Relaxed structures from a DFT study of SiBr2Cl adsorbed on Si-terminated tetragonal WSi2(112)

They can include metastable forms and reference structures, such as a clean host or a free molecule. Learned potentials proposed many of the starting structures, and made any amorphous part.

A slab (Br2ClSi61W24), relaxed in rev-vdW-DF2 with the first 48 atoms held:
88
Lattice="12.8777 0 0 -3.2607 9.6582 0 0 0 25" pbc="T T F"
Si 3.079 3.092 6
Si 9.518 3.092 6
Si -0.154 6.311 6
Si 6.285 6.311 6
Si 3.051 9.531 6
Si 9.49 9.531 6
Si 5.51 2.3 6.67
Si 11.949 2.3 6.67
Si 2.276 5.519 6.67
Si 8.715 5.519 6.67
Si -0.957 8.739 6.67
Si 5.482 8.739 6.67
W 1.479 1.485 7.322
W 7.918 1.485 7.322
W 4.685 4.705 7.322
W 11.124 4.705 7.322
W 1.451 7.924 7.322
W 7.89 7.924 7.322
Si 3.887 0.671 7.973
Si 10.326 0.671 7.973
Si 0.654 3.89 7.973
Si 7.093 3.89 7.973
Si 3.86 7.109 7.973
Si 10.299 7.109 7.973
Si 3.085 3.098 8.643
Si 9.524 3.098 8.643
Si -0.148 6.317 8.643
Si 6.29 6.317 8.643
Si 3.057 9.537 8.643
Si 9.496 9.537 8.643
W 5.493 2.283 9.294
W 11.932 2.283 9.294
W 2.26 5.503 9.294
W 8.699 5.503 9.294
W -0.973 8.722 9.294
W 5.465 8.722 9.294
Si 1.462 1.468 9.946
Si 7.901 1.468 9.946
Si 4.668 4.688 9.946
Si 11.107 4.688 9.946
Si 1.435 7.907 9.946
Si 7.874 7.907 9.946
Si 3.893 0.676 10.616
Si 10.332 0.676 10.616
Si 0.66 3.896 10.616
Si 7.099 3.896 10.616
Si 3.866 7.115 10.616
Si 10.304 7.115 10.616
W 3.087 3.067 11.284
W 9.513 3.082 11.272
W -0.156 6.316 11.274
W 6.28 6.306 11.278
W 3.032 9.531 11.312
W 9.485 9.525 11.278
Si -0.991 8.756 11.844
Si 5.493 2.32 11.871
Si 11.944 2.291 11.879
Si 2.285 5.501 11.89
Si 8.711 5.522 11.873
Si 5.477 8.724 11.891
Si 7.958 1.458 12.666
Si 11.095 4.649 12.738
Si 1.455 7.872 12.715
Si 1.446 1.444 12.787
Si 4.694 4.677 12.765
Si 7.879 7.885 12.75
W 10.355 0.703 13.183
W 0.686 3.912 13.164
W 7.149 3.93 13.173
W 3.892 7.133 13.19
W 10.321 7.132 13.179
W 3.903 0.718 13.307
Si 9.534 3.036 13.9
Si 3.081 3.117 13.853
Si -0.156 6.172 13.864
Si 6.295 6.24 13.905
Si 3.051 9.417 13.921
Si 9.492 9.474 13.909
Si -0.638 8.422 14.308
Si 6.034 2.08 14.353
Si -0.708 2.2 14.392
Si 2.478 5.439 14.432
Si 8.963 5.404 14.366
Si 5.786 8.584 14.399
Si 3.581 0.959 15.74
Cl 2.049 1.946 16.768
Br -0.095 8.442 16.816
Br 5.425 1.747 17.005

A slab (Br2ClSi61W24), relaxed in rev-vdW-DF2 with the first 48 atoms held:
88
Lattice="12.8777 0 0 -3.2607 9.6582 0 0 0 25" pbc="T T F"
Si 3.079 3.092 6
Si 9.518 3.092 6
Si -0.154 6.311 6
Si 6.285 6.311 6
Si 3.051 9.531 6
Si 9.49 9.531 6
Si 5.51 2.3 6.67
Si 11.949 2.3 6.67
Si 2.276 5.519 6.67
Si 8.715 5.519 6.67
Si -0.957 8.739 6.67
Si 5.482 8.739 6.67
W 1.479 1.485 7.322
W 7.918 1.485 7.322
W 4.685 4.705 7.322
W 11.124 4.705 7.322
W 1.451 7.924 7.322
W 7.89 7.924 7.322
Si 3.887 0.671 7.973
Si 10.326 0.671 7.973
Si 0.654 3.89 7.973
Si 7.093 3.89 7.973
Si 3.86 7.109 7.973
Si 10.299 7.109 7.973
Si 3.085 3.098 8.643
Si 9.524 3.098 8.643
Si -0.148 6.317 8.643
Si 6.29 6.317 8.643
Si 3.057 9.537 8.643
Si 9.496 9.537 8.643
W 5.493 2.283 9.294
W 11.932 2.283 9.294
W 2.26 5.503 9.294
W 8.699 5.503 9.294
W -0.973 8.722 9.294
W 5.465 8.722 9.294
Si 1.462 1.468 9.946
Si 7.901 1.468 9.946
Si 4.668 4.688 9.946
Si 11.107 4.688 9.946
Si 1.435 7.907 9.946
Si 7.874 7.907 9.946
Si 3.893 0.676 10.616
Si 10.332 0.676 10.616
Si 0.66 3.896 10.616
Si 7.099 3.896 10.616
Si 3.866 7.115 10.616
Si 10.304 7.115 10.616
W 3.073 3.095 11.27
W 9.517 3.089 11.272
W -0.154 6.31 11.277
W 6.281 6.309 11.273
W 3.058 9.525 11.264
W 9.488 9.528 11.275
Si 5.512 2.299 11.874
Si 11.944 2.298 11.877
Si 2.269 5.518 11.877
Si 8.704 5.517 11.876
Si -0.96 8.739 11.867
Si 5.473 8.739 11.879
Si 1.471 1.45 12.771
Si 7.902 1.452 12.765
Si 4.668 4.671 12.755
Si 11.111 4.671 12.757
Si 1.436 7.905 12.771
Si 7.874 7.892 12.763
W 3.918 0.697 13.152
W 10.358 0.701 13.181
W 0.684 3.923 13.187
W 7.12 3.92 13.185
W 3.884 7.138 13.179
W 10.321 7.137 13.17
Si 3.084 3.03 13.893
Si 9.523 3.044 13.889
Si -0.167 6.275 13.89
Si 6.288 6.265 13.89
Si 3.049 9.485 13.889
Si 9.509 9.472 13.895
Si -0.715 2.2 14.372
Si 5.657 2.222 14.363
Si 2.478 5.425 14.375
Si 8.939 5.426 14.368
Si -0.75 8.634 14.44
Si 5.683 8.647 14.379
Si -0.696 8.74 16.778
Br 1.755 1.065 17.448
Br 1.445 8.584 17.433
Cl -1.757 7.248 17.739

A slab (Br2ClSi61W24), relaxed in rev-vdW-DF2 with the first 48 atoms held:
88
Lattice="12.8777 0 0 -3.2607 9.6582 0 0 0 25" pbc="T T F"
Si 3.079 3.092 6
Si 9.518 3.092 6
Si -0.154 6.311 6
Si 6.285 6.311 6
Si 3.051 9.531 6
Si 9.49 9.531 6
Si 5.51 2.3 6.67
Si 11.949 2.3 6.67
Si 2.276 5.519 6.67
Si 8.715 5.519 6.67
Si -0.957 8.739 6.67
Si 5.482 8.739 6.67
W 1.479 1.485 7.322
W 7.918 1.485 7.322
W 4.685 4.705 7.322
W 11.124 4.705 7.322
W 1.451 7.924 7.322
W 7.89 7.924 7.322
Si 3.887 0.671 7.973
Si 10.326 0.671 7.973
Si 0.654 3.89 7.973
Si 7.093 3.89 7.973
Si 3.86 7.109 7.973
Si 10.299 7.109 7.973
Si 3.085 3.098 8.643
Si 9.524 3.098 8.643
Si -0.148 6.317 8.643
Si 6.29 6.317 8.643
Si 3.057 9.537 8.643
Si 9.496 9.537 8.643
W 5.493 2.283 9.294
W 11.932 2.283 9.294
W 2.26 5.503 9.294
W 8.699 5.503 9.294
W -0.973 8.722 9.294
W 5.465 8.722 9.294
Si 1.462 1.468 9.946
Si 7.901 1.468 9.946
Si 4.668 4.688 9.946
Si 11.107 4.688 9.946
Si 1.435 7.907 9.946
Si 7.874 7.907 9.946
Si 3.893 0.676 10.616
Si 10.332 0.676 10.616
Si 0.66 3.896 10.616
Si 7.099 3.896 10.616
Si 3.866 7.115 10.616
Si 10.304 7.115 10.616
W 3.075 3.089 11.272
W 9.518 3.091 11.277
W -0.148 6.305 11.264
W 6.283 6.309 11.275
W 3.051 9.528 11.272
W 9.485 9.534 11.269
Si 5.499 2.298 11.877
Si 11.941 2.298 11.878
Si 2.267 5.519 11.879
Si 8.712 5.519 11.866
Si -0.955 8.738 11.874
Si 5.477 8.736 11.877
Si 1.462 1.452 12.755
Si 7.905 1.452 12.758
Si 4.668 4.673 12.763
Si 11.108 4.686 12.772
Si 1.436 7.891 12.765
Si 7.883 7.889 12.771
W 3.915 0.701 13.185
W 10.356 0.704 13.187
W 0.678 3.919 13.179
W 7.115 3.918 13.17
W 3.891 7.14 13.181
W 10.329 7.136 13.152
Si 3.082 3.046 13.889
Si 9.505 3.057 13.89
Si -0.157 6.266 13.889
Si 6.303 6.254 13.894
Si 3.057 9.483 13.889
Si 9.495 9.47 13.893
Si -0.731 2.207 14.376
Si 5.731 2.208 14.369
Si 2.475 5.428 14.38
Si 8.919 5.418 14.44
Si 5.693 8.64 14.373
Si -0.811 8.662 14.363
Si 8.969 5.523 16.777
Br -1.769 5.345 17.435
Br 8.178 7.514 17.447
Cl 7.891 4.041 17.734

A slab (Br2ClSi61W24), relaxed in rev-vdW-DF2 with the first 48 atoms held:
88
Lattice="12.8777 0 0 -3.2607 9.6582 0 0 0 25" pbc="T T F"
Si 3.079 3.092 6
Si 9.518 3.092 6
Si -0.154 6.311 6
Si 6.285 6.311 6
Si 3.051 9.531 6
Si 9.49 9.531 6
Si 5.51 2.3 6.67
Si 11.949 2.3 6.67
Si 2.276 5.519 6.67
Si 8.715 5.519 6.67
Si -0.957 8.739 6.67
Si 5.482 8.739 6.67
W 1.479 1.485 7.322
W 7.918 1.485 7.322
W 4.685 4.705 7.322
W 11.124 4.705 7.322
W 1.451 7.924 7.322
W 7.89 7.924 7.322
Si 3.887 0.671 7.973
Si 10.326 0.671 7.973
Si 0.654 3.89 7.973
Si 7.093 3.89 7.973
Si 3.86 7.109 7.973
Si 10.299 7.109 7.973
Si 3.085 3.098 8.643
Si 9.524 3.098 8.643
Si -0.148 6.317 8.643
Si 6.29 6.317 8.643
Si 3.057 9.537 8.643
Si 9.496 9.537 8.643
W 5.493 2.283 9.294
W 11.932 2.283 9.294
W 2.26 5.503 9.294
W 8.699 5.503 9.294
W -0.973 8.722 9.294
W 5.465 8.722 9.294
Si 1.462 1.468 9.946
Si 7.901 1.468 9.946
Si 4.668 4.688 9.946
Si 11.107 4.688 9.946
Si 1.435 7.907 9.946
Si 7.874 7.907 9.946
Si 3.893 0.676 10.616
Si 10.332 0.676 10.616
Si 0.66 3.896 10.616
Si 7.099 3.896 10.616
Si 3.866 7.115 10.616
Si 10.304 7.115 10.616
W 3.086 3.067 11.285
W 9.511 3.082 11.273
W -0.157 6.316 11.272
W 6.281 6.305 11.278
W 3.032 9.53 11.311
W 9.486 9.525 11.278
Si -0.988 8.755 11.846
Si 5.49 2.32 11.871
Si 11.945 2.292 11.877
Si 2.285 5.503 11.888
Si 8.709 5.523 11.873
Si 5.477 8.723 11.892
Si 7.962 1.454 12.661
Si 11.097 4.65 12.735
Si 1.451 7.873 12.719
Si 1.449 1.443 12.79
Si 4.692 4.676 12.767
Si 7.88 7.885 12.751
W 10.357 0.704 13.184
W 0.684 3.914 13.161
W 7.15 3.935 13.175
W 3.891 7.133 13.188
W 10.322 7.133 13.178
W 3.905 0.717 13.316
Si 9.536 3.035 13.901
Si 3.076 3.117 13.858
Si -0.155 6.178 13.859
Si 6.294 6.244 13.904
Si 3.051 9.407 13.927
Si 9.495 9.473 13.91
Si 6.053 2.071 14.324
Si -0.645 8.428 14.326
Si -0.701 2.198 14.387
Si 2.474 5.441 14.43
Si 8.98 5.398 14.367
Si 5.79 8.583 14.4
Si 3.621 0.973 15.767
Br -0.174 8.412 16.79
Br 1.971 2.056 16.889
Cl 5.295 1.542 16.985

A slab (Br2ClSi61W24), relaxed in rev-vdW-DF2 with the first 48 atoms held:
88
Lattice="12.8777 0 0 -3.2607 9.6582 0 0 0 25" pbc="T T F"
Si 3.079 3.092 6
Si 9.518 3.092 6
Si -0.154 6.311 6
Si 6.285 6.311 6
Si 3.051 9.531 6
Si 9.49 9.531 6
Si 5.51 2.3 6.67
Si 11.949 2.3 6.67
Si 2.276 5.519 6.67
Si 8.715 5.519 6.67
Si -0.957 8.739 6.67
Si 5.482 8.739 6.67
W 1.479 1.485 7.322
W 7.918 1.485 7.322
W 4.685 4.705 7.322
W 11.124 4.705 7.322
W 1.451 7.924 7.322
W 7.89 7.924 7.322
Si 3.887 0.671 7.973
Si 10.326 0.671 7.973
Si 0.654 3.89 7.973
Si 7.093 3.89 7.973
Si 3.86 7.109 7.973
Si 10.299 7.109 7.973
Si 3.085 3.098 8.643
Si 9.524 3.098 8.643
Si -0.148 6.317 8.643
Si 6.29 6.317 8.643
Si 3.057 9.537 8.643
Si 9.496 9.537 8.643
W 5.493 2.283 9.294
W 11.932 2.283 9.294
W 2.26 5.503 9.294
W 8.699 5.503 9.294
W -0.973 8.722 9.294
W 5.465 8.722 9.294
Si 1.462 1.468 9.946
Si 7.901 1.468 9.946
Si 4.668 4.688 9.946
Si 11.107 4.688 9.946
Si 1.435 7.907 9.946
Si 7.874 7.907 9.946
Si 3.893 0.676 10.616
Si 10.332 0.676 10.616
Si 0.66 3.896 10.616
Si 7.099 3.896 10.616
Si 3.866 7.115 10.616
Si 10.304 7.115 10.616
W 3.074 3.086 11.278
W 9.498 3.091 11.308
W -0.161 6.301 11.274
W 6.292 6.287 11.284
W 3.05 9.536 11.277
W 9.486 9.525 11.278
Si 5.476 2.318 11.841
Si 11.944 2.285 11.892
Si 2.272 5.511 11.878
Si 8.699 5.539 11.872
Si -0.963 8.741 11.874
Si 5.491 8.721 11.889
Si 7.924 1.433 12.713
Si 11.164 4.675 12.668
Si 1.425 7.869 12.735
Si 1.469 1.446 12.751
Si 4.654 4.662 12.788
Si 7.898 7.894 12.765
W 3.91 0.695 13.18
W 10.358 0.694 13.189
W 0.684 3.923 13.184
W 3.891 7.132 13.162
W 10.354 7.152 13.176
W 7.111 3.937 13.311
Si 3.082 3.034 13.91
Si 9.521 2.976 13.917
Si -0.137 6.254 13.902
Si 6.284 6.33 13.859
Si 3.051 9.388 13.87
Si 9.501 9.461 13.904
Si 5.835 1.981 14.3
Si 9.244 5.296 14.344
Si -0.622 2.144 14.4
Si 2.506 5.416 14.389
Si -0.697 8.618 14.367
Si 5.695 8.65 14.43
Si 6.812 4.123 15.759
Cl 6.311 2.067 16.646
Br 5.187 5.22 16.9
Br 8.658 4.726 17.075
